Relaxed structures: amorphous SiO2/HfO2 with an oxide layer of 50% Ta and 50% Tm

Each slab has the added oxide between SiO2 below and HfO2 above. Learned potentials melted, quenched and relaxed it. DFT then relaxed only its middle, for up to 12 steps.

A slab (Hf24O112Si24Ta4Tm4), relaxed in r2SCAN:
168
Lattice="10.5 0 0 0 10.5 0 0 0 29" pbc="T T F"
O 0.204 5.249 5.041
O 2.096 7.242 5.174
O 9.776 2.42 5.296
O 7.091 1.838 5.441
O 10 7.893 5.396
O 7.37 8.236 5.379
O 4.869 7.239 5.51
O 8.949 10.359 5.505
Si 0.604 6.722 5.661
Si 8.625 1.405 5.927
Si 10.411 3.842 5.878
O 4.255 3.054 6.046
Si 3.409 7.758 6.019
Si 8.78 8.806 5.978
O 3.461 9.398 6.043
Si 6.324 7.329 6.232
Si 5.748 2.313 6.329
O 7.015 5.874 6.421
O 1.421 3.504 6.461
O 5.224 0.851 6.85
O 9.135 4.276 6.79
O 2.651 1.291 7.037
Si 2.862 2.906 6.967
Si 3.783 0.12 7.074
O 6.499 3.457 7.201
Si 7.624 4.631 7.245
O 0.657 6.54 7.279
O 3.221 7.095 7.497
O 8.755 1.414 7.571
O 8.639 8.682 7.626
O 6.136 8.044 7.695
Si 1.826 6.92 8.32
O 3.176 3.6 8.426
O 3.758 9.966 8.535
Si 7.291 8.768 8.585
O 7.843 4.937 8.808
O 7.026 10.352 8.833
Si 8.156 1.02 9.005
O 1.75 8.317 9.133
O 2.149 5.742 9.366
O 4.9 5.682 9.375
Si 3.485 4.819 9.511
O 7.654 2.378 9.736
Si 3.133 9.036 9.693
O 9.325 0.277 9.845
O 6.974 7.794 9.885
Si 8.161 3.924 10.037
Si 5.532 6.986 10.235
O 4.319 8.057 10.185
O 9.764 3.844 10.332
O 3.511 4.284 11.037
O 2.602 9.809 11.001
Si 9.912 0.406 11.328
O 7.393 4.527 11.287
O 0.381 1.677 11.396
Si 10.377 3.211 11.716
O 5.778 6.476 11.755
O 0.08 9.492 11.818
O 1.227 3.957 12.157
Si 1.704 9.28 12.246
O 8.733 0.5 12.435
Si 2.81 3.996 12.467
Si 6.589 5.265 12.456
O 1.931 7.79 12.692
O 9.262 3.256 12.834
O 3.558 2.628 13.04
O 5.534 4.197 13.027
O 7.231 8.639 13.082
O 1.916 10.37 13.413
Ta 8.824 9.281 13.526
O 6.186 1.624 13.557
Si 5.094 2.791 13.647
O 7.529 5.636 13.712
O 2.802 5.017 13.756
Tm 8.482 1.944 14.217
Tm 1.118 6.654 14.271
O 9.979 8.044 14.275
Tm 5.87 10.041 14.347
O 0.023 1.431 14.716
O 8.087 10.307 14.902
O 3.919 0.565 14.976
Ta 1.742 0.871 15.008
O 10.049 5.324 14.96
O 5.102 8.276 15.052
O 4.902 3.127 15.281
Ta 8.33 5.292 15.443
O 7.857 3.479 15.653
Hf 3.346 4.665 15.755
O 2.423 2.521 15.949
O 4.804 5.872 15.971
Si 5.582 7.256 16.128
O 2.067 6.174 16.182
O 7.188 6.78 16.165
O 1.573 10.103 16.273
O 5.901 0.199 16.438
Ta 4.441 1.596 16.47
O 3.637 3.944 17.644
O 8.66 5.18 17.586
O 5.616 7.88 17.695
O 3.25 1.121 17.929
O 8.365 1.239 17.866
Tm 7.397 3.212 17.948
O 5.635 1.938 17.987
O 3.044 8.35 18
O 0.945 4.726 18.127
O 0.512 8.295 18.083
O 8.195 8.433 18.066
Hf 7.196 10.173 18.076
O 0.688 1.325 18.161
O 6.105 4.91 18.19
Hf 1.818 6.705 18.185
Hf 1.836 9.976 18.347
Hf 1.92 2.943 18.371
Hf 7.265 6.58 18.395
O 3.448 6.324 19.384
Hf 9.707 1.356 19.543
Hf 4.649 4.615 19.51
Hf 4.464 8.233 19.472
Hf 4.55 1.307 19.648
O 8.756 3.204 19.561
Hf 9.95 4.851 19.551
Hf 9.667 8.41 19.6
O 5.893 10.043 19.647
O 8.709 6.542 19.809
O 3.37 10.034 19.828
O 8.587 10.159 19.803
O 3.324 2.947 19.858
O 0.731 6.566 19.991
O 5.939 6.713 20.023
O 0.61 10.031 20.011
O 5.914 3.029 20.108
O 0.688 3.075 20.05
O 4.783 1.313 21.675
O 10.035 1.314 21.674
O 4.783 4.813 21.676
O 10.034 4.812 21.671
O 4.784 8.312 21.672
O 10.033 8.318 21.673
O 2.062 1.317 21.868
O 7.312 1.31 21.873
O 2.062 4.816 21.87
O 7.31 4.809 21.87
O 2.061 8.318 21.865
O 7.311 8.314 21.871
Hf 0.948 3.066 22.156
Hf 6.196 3.06 22.159
Hf 0.948 6.568 22.153
Hf 6.197 6.562 22.158
Hf 0.945 10.067 22.154
Hf 6.197 10.063 22.159
Hf 3.531 1.314 23.259
Hf 8.785 1.312 23.261
Hf 3.533 4.815 23.261
Hf 8.784 4.811 23.257
Hf 3.531 8.316 23.256
Hf 8.784 8.315 23.259
O 4.828 3.063 23.633
O 10.079 3.066 23.629
O 4.83 6.567 23.632
O 10.08 6.567 23.626
O 4.822 10.063 23.627
O 10.075 10.067 23.629
O 2.386 3.067 23.685
O 7.637 3.063 23.686
O 2.388 6.567 23.68
O 7.639 6.561 23.681
O 2.381 10.067 23.684
O 7.633 10.063 23.692

A slab (Hf24O112Si24Ta4Tm4), relaxed in r2SCAN:
168
Lattice="10.5 0 0 0 10.5 0 0 0 29" pbc="T T F"
O 7.592 0.254 5.039
O 5.003 0.852 5.03
O 8.409 8.034 5.044
O 2.281 0.068 5.316
O 10.147 10.115 5.265
O 7.334 5.437 5.417
O 4.732 4.597 5.479
O 6.743 2.852 5.585
Si 8.635 9.6 5.567
Si 6.46 1.243 5.699
Si 3.574 0.929 5.828
O 3.147 2.494 5.783
O 2.041 4.934 5.753
O 9.927 5.965 5.85
Si 8.407 6.592 5.875
Si 6.264 4.363 6.035
Si 3.355 4.049 6.168
Si 0.918 10.482 6.214
Si 0.693 5.272 6.62
O 0.814 1.424 6.936
O 8.428 9.501 7.176
O 3.861 0.274 7.303
O 6.341 0.931 7.292
O 0.218 3.897 7.285
O 7.872 6.981 7.367
O 0.94 9.397 7.418
O 5.873 8.886 7.483
O 6.105 4.55 7.666
O 3.555 4.084 7.793
O 1.153 6.205 7.848
Si 7.405 8.448 7.872
Si 5.293 10.36 7.944
Si 0.314 2.493 8.026
O 9.287 2.164 8.42
Si 4.897 4.13 8.707
Si 0.453 9.426 8.973
O 1.257 2.568 9.341
O 9.657 10.325 9.327
Si 0.925 6.584 9.37
O 0.066 7.937 9.441
O 7.59 8.487 9.485
O 5.212 10.443 9.548
O 5.358 2.853 9.575
Si 9.023 1.24 9.743
O 4.704 7.932 9.727
O 4.626 5.305 9.776
O 1.729 9.996 9.785
O 2.392 6.813 9.932
O 7.518 1.423 10.245
O 0.199 5.444 10.256
Si 3.934 6.648 10.283
Si 4.967 9.256 10.625
Si 6.47 2.595 10.759
Si 1.028 2.278 10.904
O 7.368 3.954 10.916
O 10.029 1.621 11.064
Si 7.648 8.277 11.13
Si 2.16 10.157 11.343
O 7.565 6.644 11.368
O 2.25 1.36 11.48
O 3.662 9.6 11.515
O 6.199 8.958 11.615
Si 0.329 5.044 11.824
O 1.123 3.581 11.857
O 3.964 6.706 11.886
O 8.792 9.018 11.942
Si 7.739 5.151 11.977
O 5.645 2.167 12.098
O 9.332 4.963 12.401
O 1.095 9.658 12.369
O 1.38 5.974 12.615
Si 2.935 6.282 13.046
Tm 9.778 0.062 13.093
O 7.76 1.011 13.176
O 6.745 4.875 13.215
Tm 3.013 2.34 13.501
O 3.623 4.928 13.662
O 4.323 0.48 13.798
Ta 6.08 1.325 13.887
O 1.044 1.442 14.023
O 2.856 7.465 14.139
O 5.48 6.912 14.616
O 4.996 2.877 14.676
Ta 5.481 5.104 14.69
Tm 4.472 8.852 14.773
O 6.414 9.966 14.908
O 9.688 3.451 15.236
O 2.31 3.205 15.342
O 9.566 0.233 15.363
O 7.235 1.854 15.579
Hf 0.609 2.188 15.793
O 7.029 4.663 15.874
Tm 2.47 6.427 16.068
Ta 7.912 10.166 16.078
Ta 8.139 3.266 16.348
O 4.329 4.878 16.277
O 0.588 7.174 16.587
O 3.849 7.997 16.633
O 8.251 8.436 16.585
Hf 3.865 2.904 16.696
O 4.31 0.928 16.751
O 9.704 2.411 17.445
O 2.054 2.441 17.649
O 7.333 0.271 17.726
Hf 9.744 7.731 17.821
O 7.439 3.047 18.212
O 2.696 6.086 18.151
O 8.79 6.057 18.245
O 2.427 9.719 18.463
Hf 4.161 0.298 18.615
Hf 4.224 7.456 18.567
O 4.51 2.74 18.733
O 9.664 9.665 18.742
O 5.404 9.13 18.82
O 5.688 6.176 18.914
Hf 9.476 2.738 19.377
Hf 7.323 9.921 19.539
Hf 2.126 2.743 19.645
O 0.47 4.153 19.572
O 0.486 7.691 19.553
Hf 7.447 6.119 19.65
Hf 0.939 9.819 19.71
O 0.444 1.389 19.771
Hf 6.277 2.646 19.794
Hf 1.606 6.016 19.775
O 5.762 0.787 19.924
O 7.953 8.014 20.126
O 3.011 0.996 20.23
O 8.197 1.24 20.19
O 3.091 7.619 20.223
O 8.062 4.242 20.272
O 2.964 4.471 20.289
O 1.706 2.696 21.845
O 1.704 6.2 21.849
O 1.702 9.691 21.845
O 6.955 2.699 21.856
O 6.951 6.202 21.862
O 6.949 9.695 21.858
O 4.235 2.695 22.046
O 9.482 2.697 22.05
O 4.234 6.196 22.043
O 9.48 6.197 22.05
O 4.231 9.693 22.051
O 9.478 9.693 22.054
Hf 3.121 0.944 22.328
Hf 8.37 0.945 22.34
Hf 3.12 4.445 22.328
Hf 8.367 4.446 22.342
Hf 3.117 7.943 22.331
Hf 8.364 7.945 22.344
Hf 0.46 2.693 23.433
Hf 5.705 2.694 23.439
Hf 0.454 6.194 23.436
Hf 5.699 6.194 23.443
Hf 0.458 9.691 23.435
Hf 5.703 9.693 23.443
O 1.753 0.941 23.799
O 7 0.947 23.811
O 1.753 4.441 23.802
O 6.999 4.442 23.817
O 1.753 7.947 23.809
O 6.999 7.949 23.822
O 4.558 0.946 23.862
O 9.813 0.945 23.862
O 4.556 4.447 23.859
O 9.812 4.447 23.864
O 4.556 7.941 23.862
O 9.811 7.942 23.866

A slab (Hf24O112Si24Ta4Tm4), relaxed in r2SCAN:
168
Lattice="10.5 0 0 0 10.5 0 0 0 30" pbc="T T F"
O 1.678 7.81 5.441
O 2.26 10.498 5.673
O 1.025 2.388 5.883
O 1.518 5.007 5.938
O 9.948 6.637 5.906
O 4.038 8.484 6.093
O 7.526 5.428 6.211
Si 1.042 6.544 6.222
Si 2.509 8.99 6.199
Si 2.102 1.363 6.548
O 3.497 2.172 6.538
O 5.747 3.474 6.613
O 9.637 4.157 6.631
O 5.216 6.1 6.573
O 5.687 0.768 6.698
Si 0.705 3.779 6.658
Si 9.001 5.64 6.76
Si 6.244 4.941 7.059
Si 4.938 7.596 7.101
Si 4.978 2.168 7.153
O 6.199 8.6 7.373
O 1.365 6.654 7.821
O 2.074 9.091 7.751
Si 6.011 10.142 7.84
O 1.629 1.094 8.097
O 0.963 3.523 8.26
O 8.922 6.267 8.252
O 7.383 0.137 8.507
O 4.189 7.248 8.469
O 9.574 1.588 8.557
O 6.573 4.87 8.666
Si 1.471 7.997 8.746
O 4.911 2.234 8.796
Si 0.591 2.062 8.9
O 4.709 10.22 8.865
O 10.448 8.305 9.173
Si 8.236 1.189 9.375
Si 6.026 3.381 9.405
Si 9.229 7.236 9.508
O 7.375 2.533 9.693
O 7.999 8.239 9.767
Si 3.806 7.381 10.063
O 2.217 7.633 10.097
O 1.007 2.213 10.444
Si 4.988 10.064 10.533
O 8.801 0.331 10.618
O 5.158 3.822 10.644
O 9.472 6.294 10.839
O 4.045 6.072 10.943
O 4.38 8.623 10.89
Si 8.025 9.412 10.908
O 6.513 9.933 10.96
O 4.549 0.721 11.612
Si 4.168 4.614 11.61
Si 1.246 3.103 11.779
O 2.688 3.944 11.779
O 10.49 4.137 11.938
Si 9.361 5.293 12.126
O 8.589 8.764 12.219
O 7.835 4.687 12.35
O 6.391 2.486 12.552
Si 5.368 1.287 12.938
O 1.252 2.026 12.968
O 5.092 4.717 12.958
Si 6.57 3.986 13.132
O 9.715 6.036 13.557
O 6.387 0.258 13.716
Tm 9.79 8.328 13.76
O 4.291 1.807 13.99
O 0.603 10.175 14.196
O 6.939 3.901 14.739
Ta 0.873 1.411 14.786
O 7.978 8.895 14.874
O 10.012 2.673 15.063
Si 6.743 9.97 15.052
O 5.887 6.19 15.304
O 2.624 0.573 15.364
Tm 9.402 4.643 15.416
Si 3.645 1.959 15.502
O 2.124 2.846 15.508
O 5.391 9.191 15.499
O 3.124 7.458 15.617
O 4.374 3.542 15.756
O 10.186 8.046 15.997
Tm 1.689 9.183 16.07
Tm 2.516 4.891 16.17
Ta 4.929 7.501 16.223
O 7.449 0.14 16.389
Ta 5.924 4.455 16.358
O 0.284 0.406 16.556
O 0.512 5.393 16.593
O 4.44 1.283 16.768
O 7.784 5.11 16.791
Ta 8.619 8.716 16.809
O 4.322 5.648 16.991
O 7.179 7.683 17.122
O 6.385 2.927 17.728
O 4.884 7.873 18.123
Hf 7.35 1.198 18.229
O 2.205 9.811 18.195
O 9.222 1.934 18.349
O 9.348 7.274 18.301
O 8.99 9.856 18.343
O 2.102 1.901 18.373
O 2.354 4.646 18.359
O 2.228 7.163 18.444
Hf 3.82 0.702 18.537
Hf 0.414 0.767 18.53
O 9.39 4.699 18.712
O 5.832 5.188 18.732
Hf 0.553 5.946 18.688
Hf 7.772 5.909 18.713
O 5.783 10.458 18.686
Hf 3.913 6.086 18.988
O 4.18 2.287 19.755
Hf 2.222 3.295 19.92
Hf 5.809 3.515 19.948
O 7.343 7.489 19.941
Hf 9.225 3.208 20.028
Hf 2.19 8.582 19.961
Hf 9.158 8.607 20.031
Hf 5.723 8.832 19.962
O 7.344 2.184 20.059
O 0.466 2.196 20.169
O 0.434 7.448 20.197
O 0.439 9.986 20.249
O 0.7 4.745 20.412
O 3.985 7.496 20.403
O 3.868 10.008 20.351
O 3.963 4.683 20.474
O 7.595 4.708 20.466
O 7.524 9.901 20.516
O 2.246 3.562 22.101
O 5.748 3.562 22.102
O 9.248 3.563 22.104
O 2.248 8.812 22.09
O 5.745 8.814 22.091
O 9.248 8.817 22.089
O 2.247 0.838 22.285
O 5.747 0.839 22.288
O 9.247 0.843 22.286
O 2.248 6.086 22.296
O 5.748 6.087 22.294
O 9.248 6.089 22.284
Hf 0.496 4.971 22.585
Hf 3.997 4.972 22.586
Hf 7.498 4.971 22.586
Hf 0.496 10.224 22.572
Hf 3.996 10.222 22.57
Hf 7.497 10.225 22.571
Hf 2.247 2.304 23.68
Hf 5.747 2.304 23.683
Hf 9.247 2.305 23.684
Hf 2.248 7.56 23.677
Hf 5.748 7.561 23.677
Hf 9.248 7.559 23.671
O 0.496 8.85 24.043
O 3.995 8.851 24.044
O 7.494 8.85 24.04
O 0.497 1.155 24.103
O 3.995 1.155 24.101
O 7.497 1.155 24.105
O 0.498 3.598 24.057
O 3.996 3.597 24.055
O 7.496 3.597 24.059
O 0.493 6.41 24.107
O 3.998 6.411 24.109
O 7.501 6.411 24.106

A slab (Hf24O112Si24Ta4Tm4), relaxed in r2SCAN:
168
Lattice="10.5 0 0 0 10.5 0 0 0 30" pbc="T T F"
O 0.426 2.668 5.425
O 3.056 2.138 5.548
O 5.72 2.302 5.49
O 8.345 2.953 5.578
O 6.562 4.777 6.056
Si 6.883 3.196 6.186
Si 4.426 1.811 6.338
Si 9.728 3.36 6.286
Si 1.737 2.535 6.381
O 10.031 4.957 6.411
O 4.343 6.039 6.38
O 3.531 8.483 6.459
O 1.696 6.511 6.559
O 4.562 0.267 6.715
Si 3.181 6.99 6.96
O 1.871 3.975 7.15
Si 5.746 5.693 7.105
Si 0.891 5.282 7.251
O 1.403 1.349 7.457
O 6.633 6.939 7.593
Si 4.098 9.515 7.581
O 4.299 2.592 7.762
O 6.863 2.815 7.78
O 9.836 2.84 7.84
O 9.449 0.381 8.315
Si 0.095 1.511 8.413
O 5.412 4.876 8.466
O 5.341 8.984 8.471
Si 5.512 3.273 8.581
O 3.284 7.019 8.595
O 7.892 8.933 8.643
O 2.936 9.624 8.733
O 0.522 5.616 8.79
Si 6.588 8.017 8.797
Si 8.373 10.278 9.337
O 7.039 0.663 9.459
Si 2.654 8.201 9.55
O 1.049 7.936 9.784
O 0.428 1.74 9.944
O 9.048 6.643 9.999
O 5.852 2.862 10.094
Si 0.175 6.576 10.094
O 6.481 7.286 10.19
Si 6.276 1.416 10.643
Si 7.726 6.555 10.922
O 8.944 10.174 10.898
O 4.895 0.619 10.983
O 3.398 8.052 10.991
O 2.989 5.459 11.139
O 3.644 2.866 11.236
O 7.144 5.128 11.446
Si 0.876 1.906 11.456
O 2.114 0.86 11.68
O 0.369 6.289 11.729
Si 3.681 1.34 11.781
O 1.233 3.448 11.769
O 7.337 1.495 11.896
Si 2.767 4.046 11.903
Si 3.466 6.773 12.01
Si 8.71 0.667 12.181
O 7.857 7.355 12.307
O 10.07 1.588 12.416
O 4.924 6.493 12.64
Ta 6.546 5.617 13.235
O 2.384 7.02 13.217
O 4.13 1.227 13.312
Si 0.801 6.628 13.308
O 3.116 4.227 13.432
O 8.493 5.137 13.709
O 8.675 10.484 13.657
O 0.007 7.86 14.03
Tm 8.487 8.357 13.994
O 6.012 4.217 14.279
O 0.578 5.353 14.367
O 6.811 7.003 14.595
Si 3.388 1.146 14.744
O 1.805 1.566 14.687
Tm 10.004 1.399 15.121
O 3.545 10.053 15.115
Tm 2.206 3.745 15.175
Ta 9.304 4.52 15.215
O 8.244 2.89 15.379
O 4.112 2.304 15.661
O 0.198 3.289 15.785
Tm 6.118 3.23 16.173
O 8.581 8.269 16.197
O 8.561 5.562 16.578
Hf 6.816 7.089 16.568
O 5.02 7.976 16.588
Ta 3.502 9.055 16.707
O 9.499 0.228 16.815
O 5.522 5.33 16.766
O 1.908 7.654 16.795
Hf 0 8.736 16.847
O 2.774 4.933 16.906
O 1.698 10.136 16.995
O 4.66 0.05 17.381
Si 4.229 5.057 17.701
Hf 1.607 6.114 18.198
O 10.279 7.131 18.165
O 4.48 3.582 18.311
O 6.915 1.526 18.368
O 7.452 4.108 18.43
O 7.273 6.941 18.509
O 0.178 4.646 18.649
O 3.339 8.95 18.715
O 10.452 9.512 18.742
Hf 8.75 0.345 18.801
Hf 8.765 5.567 18.81
O 3.688 6.157 18.781
O 7.064 9.613 18.758
Hf 1.88 0.109 18.96
Ta 5.464 0.357 19.051
O 0.676 1.658 19.077
O 3.497 1.186 19.415
O 8.859 1.877 20.074
Hf 7.134 3.055 20.07
Hf 0.114 3.206 20.132
O 1.699 6.966 20.059
Hf 3.892 3.048 20.208
Hf 7.1 8.095 20.204
Hf 3.718 7.766 20.278
Hf 0.001 8.153 20.262
O 5.569 1.739 20.446
O 8.88 6.965 20.42
O 5.477 7.031 20.535
O 2.006 3.902 20.574
O 8.863 4.351 20.605
O 5.293 9.554 20.551
O 8.849 9.584 20.621
O 5.445 4.231 20.718
O 1.717 9.56 20.689
O 0.137 3.118 22.312
O 3.639 3.118 22.309
O 7.147 3.116 22.312
O 0.137 8.369 22.302
O 3.638 8.37 22.302
O 7.142 8.365 22.304
O 0.137 0.396 22.496
O 3.641 0.396 22.498
O 7.14 0.393 22.493
O 0.135 5.643 22.504
O 3.636 5.642 22.505
O 7.139 5.642 22.505
Hf 1.885 4.529 22.795
Hf 5.387 4.53 22.796
Hf 8.887 4.525 22.799
Hf 1.887 9.782 22.782
Hf 5.389 9.779 22.786
Hf 8.888 9.775 22.782
Hf 0.137 1.861 23.892
Hf 3.64 1.865 23.891
Hf 7.14 1.858 23.891
Hf 0.136 7.117 23.888
Hf 3.635 7.118 23.889
Hf 7.138 7.115 23.891
O 1.888 0.714 24.311
O 5.392 0.714 24.314
O 8.886 0.709 24.312
O 1.889 3.155 24.266
O 5.387 3.156 24.266
O 8.888 3.153 24.274
O 1.885 5.968 24.319
O 5.387 5.97 24.318
O 8.885 5.966 24.321
O 1.884 8.409 24.254
O 5.384 8.41 24.26
O 8.888 8.408 24.26

A slab (Hf24O112Si24Ta4Tm4), relaxed in r2SCAN:
168
Lattice="10.5 0 0 0 10.5 0 0 0 30" pbc="T T F"
O 8.34 2.939 5.375
O 9.342 5.638 5.615
O 2.795 9.296 5.806
O 0.24 7.899 5.939
O 4.373 0.968 5.963
O 0.444 3.66 5.973
Si 9.357 4.074 6.061
O 2.63 5.498 6.08
O 7.881 7.636 6.336
O 5.598 9.187 6.386
O 5.832 3.13 6.504
Si 9.432 7.019 6.482
Si 4.148 9.952 6.511
O 2.979 3.093 6.58
Si 1.805 4.212 6.705
O 5.072 6.774 6.673
Si 1.552 8.604 6.678
Si 4.413 2.364 6.812
Si 7.42 2.819 6.784
Si 6.339 7.835 6.95
Si 3.541 6.37 7.128
O 8.438 3.956 7.459
O 2.469 7.542 7.543
O 0.802 9.751 7.542
O 7.462 1.465 7.717
O 9.897 6.681 8.022
O 3.784 10.035 8.103
O 1.189 4.68 8.162
O 4.423 2.023 8.4
O 3.766 5.393 8.403
O 6.7 7.83 8.527
Si 0.62 0.262 8.781
O 9.77 1.144 8.767
O 1.883 1.278 8.781
Si 3.447 0.871 8.965
Si 0.252 5.694 9.023
Si 8.202 1.289 9.171
O 1.162 6.775 9.799
O 7.478 0.007 9.877
Si 4.2 5.357 9.982
Si 6.753 7.124 9.988
O 5.751 5.838 10.055
O 8.264 2.49 10.227
O 9.986 4.879 10.177
O 0.525 10.093 10.303
O 8.229 6.659 10.395
O 2.77 8.93 10.359
O 3.682 1.227 10.523
O 3.715 3.942 10.595
Si 2.246 7.428 10.738
O 5.901 2.878 10.935
O 3.446 6.424 10.962
O 6.433 8.301 11.031
Si 4.343 2.573 11.21
Si 6.833 9.846 11.229
Si 9.015 5.57 11.303
Si 1.646 9.628 11.365
Si 7.401 3.018 11.478
O 5.433 0.002 11.664
O 7.917 4.498 11.834
O 1.372 8.075 12.049
O 2.199 0.119 12.462
O 9.827 6.195 12.533
O 7.887 10.112 12.454
O 4.12 2.207 12.765
O 7.522 2.19 12.855
Ta 4.09 0.193 13.055
O 3.977 8.743 13.298
Si 7.494 0.735 13.578
Hf 0.376 7.215 13.916
O 5.972 0.333 14.067
O 4.644 6.2 14.341
Si 3.923 7.619 14.487
O 9.984 8.743 14.453
O 3.679 0.577 14.893
O 8.373 0.838 14.905
O 2.322 7.39 14.941
Tm 5.518 4.498 15.339
O 10.435 6.093 15.546
O 4.733 8.461 15.674
O 7.519 4.746 15.839
Ta 5.223 0.693 16.002
O 6.106 2.332 15.951
O 7.446 7.629 16.055
Tm 8.968 9.552 16.151
Tm 8.276 2.455 16.649
Si 6.075 8.312 16.588
Hf 8.693 6.103 16.72
O 6.575 9.893 16.651
Tm 1.551 6.77 17.017
O 4.658 4.641 17.139
O 9.599 0.796 17.173
O 1.754 4.619 17.339
O 10 7.878 17.252
O 9.39 4.232 17.459
O 4.37 0.858 17.592
O 5.548 7.581 17.902
Ta 0.421 4.231 18.511
O 8.141 2.132 18.793
O 8.262 6.475 18.767
O 0.531 2.396 18.917
O 0.489 6.207 18.925
Hf 4.255 4.448 19.01
O 3.134 6.391 18.963
O 3.109 9.105 19.08
O 0.475 9.578 19.067
O 8.398 9.555 19.074
Hf 9.764 0.737 19.208
O 3.154 2.653 19.2
Hf 9.774 7.948 19.347
O 5.462 9.719 19.417
Hf 4.611 1.153 19.576
O 5.647 3.002 19.556
Ta 4.584 7.91 19.55
O 5.511 5.797 19.843
O 0.811 4.331 20.495
Hf 7.347 2.554 20.574
Hf 7.297 6.203 20.574
Hf 1.861 9.552 20.598
Hf 7.108 9.682 20.648
Hf 1.838 2.51 20.681
Hf 1.936 6.134 20.665
O 0.761 0.814 20.819
O 0.761 7.822 20.858
O 6.045 7.919 20.891
O 8.605 0.877 21.044
O 6.099 0.966 20.968
O 8.172 4.391 21.007
O 3.279 0.801 21.064
O 3.264 4.488 21.077
O 8.554 7.849 21.07
O 3.344 7.768 21.166
O 2.124 2.62 22.76
O 7.375 2.62 22.75
O 2.125 6.119 22.761
O 7.376 6.119 22.75
O 2.124 9.621 22.761
O 7.375 9.621 22.751
O 9.903 6.117 22.949
O 4.65 2.615 22.956
O 9.902 2.617 22.951
O 4.65 6.114 22.954
O 4.65 9.615 22.956
O 9.901 9.615 22.952
Hf 3.537 0.866 23.247
Hf 8.789 0.866 23.235
Hf 3.537 4.365 23.247
Hf 8.789 4.366 23.235
Hf 3.538 7.865 23.246
Hf 8.79 7.865 23.235
Hf 0.872 2.615 24.343
Hf 6.126 2.614 24.337
Hf 0.871 6.115 24.343
Hf 6.126 6.114 24.336
Hf 0.872 9.614 24.343
Hf 6.126 9.614 24.337
O 2.166 0.869 24.72
O 7.419 0.868 24.708
O 2.166 4.366 24.719
O 7.419 4.367 24.706
O 2.167 7.868 24.717
O 7.418 7.867 24.705
O 4.979 0.864 24.768
O 10.225 0.865 24.763
O 4.979 4.365 24.768
O 10.225 4.367 24.765
O 4.979 7.864 24.768
O 10.225 7.864 24.765
